Relaxed structures: P4/nmm LaCuOS(001) on P-3m1 ZrSe2(0001)

5 cells of LaCuOS(001) on 6 of ZrSe2(0001), with [100] along [11-20]; the film is strained by −0.5% and −4.2% in the plane and +2.6% along its normal. The learned potential PET-MAD placed the film on the substrate, for up to three pairs of terminations. DFT then relaxed up to 6 Å on each side of the interface, with the rest of the substrate held and the rest of the film rigid, and the same atoms of each slab alone.

The interface (30 Cu, 30 La, 30 O, 30 S, 48 Se and 24 Zr atoms), relaxed in r2SCAN+rVV10:
192
Lattice="3.7959 0 0 0 19.7241 0 0 0 64" pbc="T T F"
Se 1.899 1.095 7.463
Se 0.001 4.383 7.463
Se 1.899 7.67 7.463
Se 0.001 10.957 7.463
Se 1.899 14.245 7.463
Se 0.001 17.532 7.463
Zr 1.893 3.279 9.026
Zr 3.791 6.566 9.026
Zr 1.893 9.853 9.026
Zr 3.791 13.141 9.026
Zr 1.893 16.428 9.026
Zr 3.791 19.715 9.026
Se 3.794 2.193 10.583
Se 1.897 5.48 10.583
Se 3.794 8.768 10.583
Se 1.897 12.055 10.583
Se 3.794 15.342 10.583
Se 1.897 18.63 10.583
Se 1.898 1.096 13.602
Se 0 4.383 13.602
Se 1.898 7.671 13.602
Se 0 10.958 13.602
Se 1.898 14.245 13.602
Se 0 17.532 13.602
Zr 0 0 15.169
Zr 1.898 3.287 15.169
Zr 0 6.575 15.169
Zr 1.898 9.862 15.169
Zr 0 13.149 15.169
Zr 1.898 16.437 15.169
Se 0 2.192 16.737
Se 1.898 5.479 16.737
Se 0 8.766 16.737
Se 1.898 12.054 16.737
Se 0 15.341 16.737
Se 1.898 18.628 16.737
Se 1.898 1.096 19.794
Se 0 4.383 19.794
Se 1.898 7.671 19.794
Se 0 10.958 19.794
Se 1.898 14.245 19.794
Se 0 17.532 19.794
Zr 0 0 21.362
Zr 1.898 3.287 21.362
Zr 0 6.575 21.362
Zr 1.898 9.862 21.362
Zr 0 13.149 21.362
Zr 1.898 16.437 21.362
Se 0 2.192 22.929
Se 1.898 5.479 22.929
Se 0 8.766 22.929
Se 1.898 12.054 22.929
Se 0 15.341 22.929
Se 1.898 18.628 22.929
Se 1.894 14.202 25.756
Se 3.793 17.582 25.814
Se 1.895 1.116 26.07
Se 3.791 10.846 26.064
Se 3.793 4.334 26.21
Se 1.894 7.701 26.155
Zr 1.895 16.39 27.299
Zr 3.792 13.196 27.364
Zr 3.793 19.635 27.541
Zr 1.896 3.209 27.739
Zr 3.792 6.61 27.685
Zr 1.893 9.943 27.726
Se 3.792 15.358 28.905
Se 1.894 12.262 29.049
Se 1.895 18.452 29.031
Se 1.895 5.467 29.204
Se 3.793 1.997 29.343
Se 3.79 8.816 29.379
Cu 1.884 9.385 31.082
Cu 1.88 1.665 31.187
Cu 1.886 17.412 31.242
Cu 1.886 13.342 31.277
Cu 1.885 5.547 31.524
S 1.886 15.382 32.165
S 1.884 11.34 32.275
S 1.884 19.411 32.273
S 1.885 3.545 32.406
S 1.885 7.542 32.392
La 3.782 1.597 34.001
La 3.782 9.468 33.993
La 3.783 13.407 33.962
La 3.783 17.372 33.956
La 3.783 5.528 34.087
O 3.782 7.513 35.349
O 3.782 11.463 35.292
O 1.885 13.425 35.305
O 3.783 15.391 35.259
O 1.885 17.355 35.301
O 3.782 19.319 35.289
O 1.884 1.572 35.365
O 3.782 3.546 35.358
O 1.884 5.53 35.425
O 1.884 9.486 35.362
La 1.884 7.523 36.649
La 1.885 11.455 36.597
La 1.885 15.391 36.573
La 1.884 19.324 36.595
La 1.884 3.538 36.655
S 3.782 1.585 38.308
S 3.782 5.529 38.308
S 3.782 9.474 38.308
S 3.782 13.419 38.308
S 3.782 17.364 38.308
Cu 1.885 1.584 39.711
Cu 3.783 3.557 39.696
Cu 1.885 5.529 39.711
Cu 3.783 7.501 39.696
Cu 1.885 9.473 39.711
Cu 3.783 11.446 39.696
Cu 1.885 13.418 39.711
Cu 3.783 15.391 39.696
Cu 1.885 17.363 39.711
Cu 3.783 19.336 39.696
S 1.885 3.557 41.101
S 1.885 7.501 41.101
S 1.885 11.446 41.101
S 1.885 15.391 41.101
S 1.885 19.336 41.101
La 3.782 1.583 42.742
La 3.782 5.528 42.742
La 3.782 9.473 42.742
La 3.782 13.418 42.742
La 3.782 17.363 42.742
O 3.783 3.556 44.019
O 3.783 7.5 44.019
O 3.783 11.445 44.019
O 3.783 15.39 44.019
O 3.783 19.335 44.019
O 1.885 1.583 44.075
O 1.885 5.528 44.075
O 1.885 9.473 44.075
O 1.885 13.418 44.075
O 1.885 17.362 44.075
La 1.884 3.556 45.352
La 1.884 7.5 45.352
La 1.884 11.445 45.352
La 1.884 15.39 45.352
La 1.884 19.335 45.352
S 3.782 1.585 46.993
S 3.782 5.529 46.993
S 3.782 9.474 46.993
S 3.782 13.419 46.993
S 3.782 17.364 46.993
Cu 1.885 1.584 48.396
Cu 3.783 3.557 48.381
Cu 1.885 5.529 48.396
Cu 3.783 7.501 48.381
Cu 1.885 9.473 48.396
Cu 3.783 11.446 48.381
Cu 1.885 13.418 48.396
Cu 3.783 15.391 48.381
Cu 1.885 17.363 48.396
Cu 3.783 19.336 48.381
S 1.885 3.557 49.786
S 1.885 7.501 49.786
S 1.885 11.446 49.786
S 1.885 15.391 49.786
S 1.885 19.336 49.786
La 3.784 1.583 51.401
La 3.784 5.528 51.401
La 3.784 9.473 51.401
La 3.784 13.418 51.401
La 3.784 17.362 51.401
O 1.885 1.584 52.736
O 3.785 3.556 52.687
O 1.885 5.529 52.736
O 3.785 7.501 52.687
O 1.885 9.474 52.736
O 3.785 11.445 52.687
O 1.885 13.418 52.736
O 3.785 15.39 52.687
O 1.885 17.363 52.736
O 3.785 19.335 52.687
La 1.887 3.557 54.001
La 1.887 7.502 54.001
La 1.887 11.446 54.001
La 1.887 15.391 54.001
La 1.887 19.336 54.001
S 3.783 1.576 55.785
S 3.783 5.521 55.785
S 3.783 9.465 55.785
S 3.783 13.41 55.785
S 3.783 17.355 55.785
Cu 3.779 3.549 56.587
Cu 3.779 7.494 56.587
Cu 3.779 11.438 56.587
Cu 3.779 15.383 56.587
Cu 3.779 19.328 56.587

The strained slab of P4/nmm LaCuOS(001) alone (30 Cu, 30 La, 30 O and 30 S atoms), relaxed in r2SCAN+rVV10:
120
Lattice="3.7959 0 0 0 19.7241 0 0 0 38.4" pbc="T T F"
Cu 1.881 1.584 6.627
Cu 1.881 5.529 6.627
Cu 1.881 9.474 6.627
Cu 1.881 13.418 6.627
Cu 1.881 17.363 6.627
S 1.884 3.556 7.415
S 1.883 7.501 7.415
S 1.885 11.446 7.415
S 1.883 15.391 7.415
S 1.884 19.336 7.415
La 3.78 1.587 9.211
La 3.78 5.532 9.211
La 3.78 9.476 9.211
La 3.78 13.421 9.211
La 3.78 17.366 9.211
O 1.883 1.587 10.542
O 3.782 3.559 10.494
O 1.883 5.532 10.542
O 3.782 7.504 10.494
O 1.883 9.477 10.542
O 3.782 11.449 10.495
O 1.883 13.422 10.542
O 3.781 15.394 10.495
O 1.883 17.367 10.543
O 3.782 19.339 10.494
La 1.883 3.56 11.822
La 1.883 7.505 11.822
La 1.883 11.449 11.823
La 1.883 15.394 11.823
La 1.883 19.339 11.822
S 3.781 1.588 13.463
S 3.781 5.533 13.463
S 3.781 9.477 13.463
S 3.781 13.422 13.463
S 3.781 17.367 13.463
Cu 1.884 1.587 14.866
Cu 3.782 3.56 14.85
Cu 1.884 5.532 14.866
Cu 3.782 7.505 14.85
Cu 1.884 9.477 14.866
Cu 3.782 11.449 14.85
Cu 1.884 13.422 14.866
Cu 3.782 15.394 14.85
Cu 1.884 17.366 14.866
Cu 3.782 19.339 14.85
S 1.883 3.56 16.255
S 1.883 7.505 16.255
S 1.883 11.449 16.255
S 1.883 15.394 16.255
S 1.883 19.339 16.255
La 3.781 1.587 17.896
La 3.781 5.532 17.896
La 3.781 9.476 17.896
La 3.781 13.421 17.896
La 3.781 17.366 17.896
O 1.883 1.587 19.229
O 3.781 3.559 19.173
O 1.883 5.531 19.229
O 3.781 7.504 19.173
O 1.883 9.476 19.229
O 3.781 11.448 19.173
O 1.883 13.421 19.229
O 3.781 15.393 19.173
O 1.883 17.366 19.229
O 3.781 19.338 19.173
La 1.883 3.559 20.507
La 1.883 7.504 20.507
La 1.883 11.448 20.507
La 1.883 15.393 20.507
La 1.883 19.338 20.507
S 3.781 1.588 22.148
S 3.781 5.533 22.148
S 3.781 9.477 22.148
S 3.781 13.422 22.148
S 3.781 17.367 22.148
Cu 3.782 3.56 23.535
Cu 3.782 7.505 23.535
Cu 3.782 11.449 23.535
Cu 3.782 15.394 23.535
Cu 3.782 19.339 23.535
Cu 1.884 1.587 23.55
Cu 1.884 5.532 23.55
Cu 1.884 9.477 23.55
Cu 1.884 13.422 23.55
Cu 1.884 17.366 23.55
S 1.883 3.56 24.94
S 1.883 7.505 24.94
S 1.883 11.449 24.94
S 1.883 15.394 24.94
S 1.883 19.339 24.94
La 3.783 1.586 26.555
La 3.783 5.531 26.555
La 3.783 9.476 26.555
La 3.783 13.421 26.555
La 3.783 17.366 26.555
O 3.784 3.559 27.841
O 3.784 7.504 27.841
O 3.784 11.449 27.841
O 3.784 15.394 27.841
O 3.784 19.338 27.841
O 1.884 1.587 27.89
O 1.884 5.532 27.89
O 1.884 9.477 27.89
O 1.884 13.422 27.89
O 1.884 17.367 27.89
La 1.885 3.56 29.155
La 1.885 7.505 29.155
La 1.885 11.45 29.155
La 1.885 15.394 29.155
La 1.885 19.339 29.155
S 3.782 1.579 30.939
S 3.782 5.524 30.939
S 3.782 9.469 30.939
S 3.782 13.414 30.939
S 3.782 17.358 30.939
Cu 3.777 3.552 31.741
Cu 3.777 7.497 31.741
Cu 3.777 11.442 31.741
Cu 3.777 15.387 31.741
Cu 3.777 19.331 31.741
